Relaxed crystal structures

CaIn2O4 (Fd-3m), relaxed in r2SCAN:
{"group": "Fd-3m", "origin": 2, "cell": {"a": 9.278}, "sites": [["Ca", "8a", 0.125, 0.125, 0.125], ["In", "16d", 0.5, 0.5, 0.5], ["O", "32e", 0.2639, 0.2639, 0.2639]]}

Ca15MgIn31AlO64 (R3m), relaxed in r2SCAN:
{"group": "R3m", "cell": {"a": 13.069, "c": 31.947}, "sites": [["Al", "3a", 0, 0, 0.0003], ["Mg", "3a", 0, 0, 0.1867], ["Ca", "3a", 0, 0, 0.5], ["Ca", "9b", -0.1644, 0.1644, 0.1668], ["Ca", "9b", 0.1654, -0.1654, 0.3327], ["Ca", "3a", 0, 0, 0.3753], ["Ca", "9b", 0.4994, -0.4994, -0.1249], ["Ca", "3a", 0, 0, 0.8752], ["Ca", "9b", -0.1659, 0.1659, 0.0421], ["In", "9b", 0.2501, -0.2501, -0.0639], ["In", "3a", 0, 0, 0.6876], ["In", "9b", -0.4167, 0.4167, 0.1042], ["In", "9b", 0.0826, -0.0826, 0.104], ["In", "9b", 0.1642, -0.1642, 0.0215], ["In", "18c", -0.2455, 0.002, -0.0618], ["In", "9b", -0.25, 0.25, -0.0625], ["In", "9b", -0.1668, 0.1668, -0.1458], ["In", "18c", 0.0835, -0.3331, 0.1042], ["O", "3a", 0, 0, 0.0579], ["O", "9b", 0.0772, -0.0772, -0.0194], ["O", "3a", 0, 0, 0.5695], ["O", "9b", -0.5742, 0.5742, 0.1435], ["O", "3a", 0, 0, 0.3057], ["O", "9b", 0.407, -0.407, -0.1025], ["O", "3a", 0, 0, 0.8057], ["O", "9b", -0.259, 0.259, 0.0648], ["O", "9b", 0.1631, -0.1631, -0.0959], ["O", "9b", -0.0725, 0.0725, 0.1419], ["O", "18c", 0.3094, 0.4006, -0.0228], ["O", "9b", -0.1668, 0.1668, -0.2643], ["O", "9b", -0.408, 0.408, -0.023], ["O", "18c", 0.6491, 0.0745, 0.1437], ["O", "9b", 0.1669, -0.1669, 0.1389], ["O", "9b", 0.2404, -0.2404, 0.0644], ["O", "18c", -0.3146, 0.0918, -0.1015], ["O", "9b", -0.1667, 0.1667, -0.0273], ["O", "9b", -0.0924, 0.0924, -0.1019], ["O", "18c", 0.0184, -0.2406, 0.0651]]}

Ca15CdIn31AlO64 (R3m), relaxed in r2SCAN:
{"group": "R3m", "cell": {"a": 13.078, "c": 32.099}, "sites": [["Al", "3a", 0, 0, -0.0007], ["Cd", "3a", 0, 0, 0.187], ["Ca", "3a", 0, 0, 0.5001], ["Ca", "9b", -0.1653, 0.1653, 0.1668], ["Ca", "9b", 0.1654, -0.1654, 0.3327], ["Ca", "3a", 0, 0, 0.3765], ["Ca", "9b", 0.5004, -0.5004, -0.1251], ["Ca", "3a", 0, 0, 0.8749], ["Ca", "9b", -0.1659, 0.1659, 0.0417], ["In", "9b", 0.2497, -0.2497, -0.0619], ["In", "3a", 0, 0, 0.6875], ["In", "9b", -0.4167, 0.4167, 0.104], ["In", "9b", 0.083, -0.083, 0.102], ["In", "9b", 0.1644, -0.1644, 0.0214], ["In", "18c", -0.2453, 0.002, -0.062], ["In", "9b", -0.25, 0.25, -0.0625], ["In", "9b", -0.1667, 0.1667, -0.1459], ["In", "18c", 0.0834, -0.3331, 0.1042], ["O", "3a", 0, 0, 0.0564], ["O", "9b", 0.0771, -0.0771, -0.0201], ["O", "3a", 0, 0, 0.5695], ["O", "9b", -0.5742, 0.5742, 0.1435], ["O", "3a", 0, 0, 0.3073], ["O", "9b", 0.4108, -0.4108, -0.0978], ["O", "3a", 0, 0, 0.8054], ["O", "9b", -0.2591, 0.2591, 0.0646], ["O", "9b", 0.1637, -0.1637, -0.0958], ["O", "9b", -0.076, 0.076, 0.1375], ["O", "18c", 0.309, 0.3991, -0.0224], ["O", "9b", -0.1668, 0.1668, -0.2643], ["O", "9b", -0.4079, 0.4079, -0.0231], ["O", "18c", 0.6488, 0.0745, 0.1436], ["O", "9b", 0.1661, -0.1661, 0.1386], ["O", "9b", 0.2403, -0.2403, 0.0647], ["O", "18c", -0.3141, 0.0921, -0.1016], ["O", "9b", -0.1667, 0.1667, -0.0276], ["O", "9b", -0.0924, 0.0924, -0.1021], ["O", "18c", 0.0187, -0.2418, 0.0643]]}

LiCa15In31GeO64 (R3m), relaxed in r2SCAN:
{"group": "R3m", "cell": {"a": 13.091, "c": 32.055}, "sites": [["Ge", "3a", 0, 0, -0.0008], ["Li", "3a", 0, 0, 0.1853], ["Ca", "3a", 0, 0, 0.5001], ["Ca", "9b", -0.1641, 0.1641, 0.1667], ["Ca", "9b", 0.1648, -0.1648, 0.3322], ["Ca", "3a", 0, 0, 0.3762], ["Ca", "9b", 0.4997, -0.4997, -0.1249], ["Ca", "3a", 0, 0, 0.875], ["Ca", "9b", -0.1654, 0.1654, 0.0424], ["In", "9b", 0.2507, -0.2507, -0.0634], ["In", "3a", 0, 0, 0.6877], ["In", "9b", -0.4167, 0.4167, 0.104], ["In", "9b", 0.0839, -0.0839, 0.1047], ["In", "9b", 0.1661, -0.1661, 0.0222], ["In", "18c", -0.2475, 0.0029, -0.0626], ["In", "9b", -0.2502, 0.2502, -0.0623], ["In", "9b", -0.1668, 0.1668, -0.1461], ["In", "18c", 0.0831, -0.3336, 0.1043], ["O", "3a", 0, 0, 0.0551], ["O", "9b", 0.0755, -0.0755, -0.02], ["O", "3a", 0, 0, 0.5696], ["O", "9b", -0.5741, 0.5741, 0.1436], ["O", "3a", 0, 0, 0.3075], ["O", "9b", 0.4118, -0.4118, -0.0974], ["O", "3a", 0, 0, 0.8055], ["O", "9b", -0.259, 0.259, 0.0647], ["O", "9b", 0.1627, -0.1627, -0.0956], ["O", "9b", -0.0759, 0.0759, 0.1377], ["O", "18c", 0.3076, 0.3975, -0.0222], ["O", "9b", -0.1668, 0.1668, -0.2645], ["O", "9b", -0.408, 0.408, -0.023], ["O", "18c", 0.649, 0.0747, 0.1437], ["O", "9b", 0.1676, -0.1676, 0.139], ["O", "9b", 0.2409, -0.2409, 0.0651], ["O", "18c", -0.3143, 0.0931, -0.1017], ["O", "9b", -0.1664, 0.1664, -0.0274], ["O", "9b", -0.0926, 0.0926, -0.1018], ["O", "18c", 0.0198, -0.2406, 0.0647]]}

NaInO2 (R-3m), no spin, relaxed in r2SCAN:
{"group": "R-3m", "cell": {"a": 3.239, "c": 16.295}, "sites": [["Na", "3a", 0, 0, 0], ["In", "3b", 0, 0, 0.5], ["O", "6c", 0, 0, 0.2383]]}

Ca15AgIn31GeO64 (R3m), relaxed in r2SCAN:
{"group": "R3m", "cell": {"a": 13.095, "c": 32.198}, "sites": [["Ge", "3a", 0, 0, -0.0017], ["Ag", "3a", 0, 0, 0.1878], ["Ca", "3a", 0, 0, 0.5003], ["Ca", "9b", -0.1645, 0.1645, 0.1667], ["Ca", "9b", 0.1647, -0.1647, 0.3321], ["Ca", "3a", 0, 0, 0.3774], ["Ca", "9b", 0.5, -0.5, -0.1249], ["Ca", "3a", 0, 0, 0.8746], ["Ca", "9b", -0.1654, 0.1654, 0.0422], ["In", "9b", 0.2501, -0.2501, -0.0612], ["In", "3a", 0, 0, 0.6876], ["In", "9b", -0.4167, 0.4167, 0.1038], ["In", "9b", 0.0844, -0.0844, 0.103], ["In", "9b", 0.1664, -0.1664, 0.0223], ["In", "18c", -0.2474, 0.0029, -0.0627], ["In", "9b", -0.2502, 0.2502, -0.0624], ["In", "9b", -0.1668, 0.1668, -0.1462], ["In", "18c", 0.083, -0.3337, 0.1043], ["O", "3a", 0, 0, 0.0538], ["O", "9b", 0.0754, -0.0754, -0.0207], ["O", "3a", 0, 0, 0.5697], ["O", "9b", -0.5741, 0.5741, 0.1436], ["O", "3a", 0, 0, 0.3091], ["O", "9b", 0.4155, -0.4155, -0.0924], ["O", "3a", 0, 0, 0.8052], ["O", "9b", -0.259, 0.259, 0.0646], ["O", "9b", 0.1633, -0.1633, -0.0954], ["O", "9b", -0.0793, 0.0793, 0.1332], ["O", "18c", 0.3071, 0.3958, -0.0217], ["O", "9b", -0.1668, 0.1668, -0.2645], ["O", "9b", -0.408, 0.408, -0.0231], ["O", "18c", 0.6488, 0.0747, 0.1436], ["O", "9b", 0.1668, -0.1668, 0.1388], ["O", "9b", 0.2409, -0.2409, 0.0655], ["O", "18c", -0.3141, 0.0932, -0.1018], ["O", "9b", -0.1664, 0.1664, -0.0277], ["O", "9b", -0.0926, 0.0926, -0.102], ["O", "18c", 0.0201, -0.2419, 0.064]]}
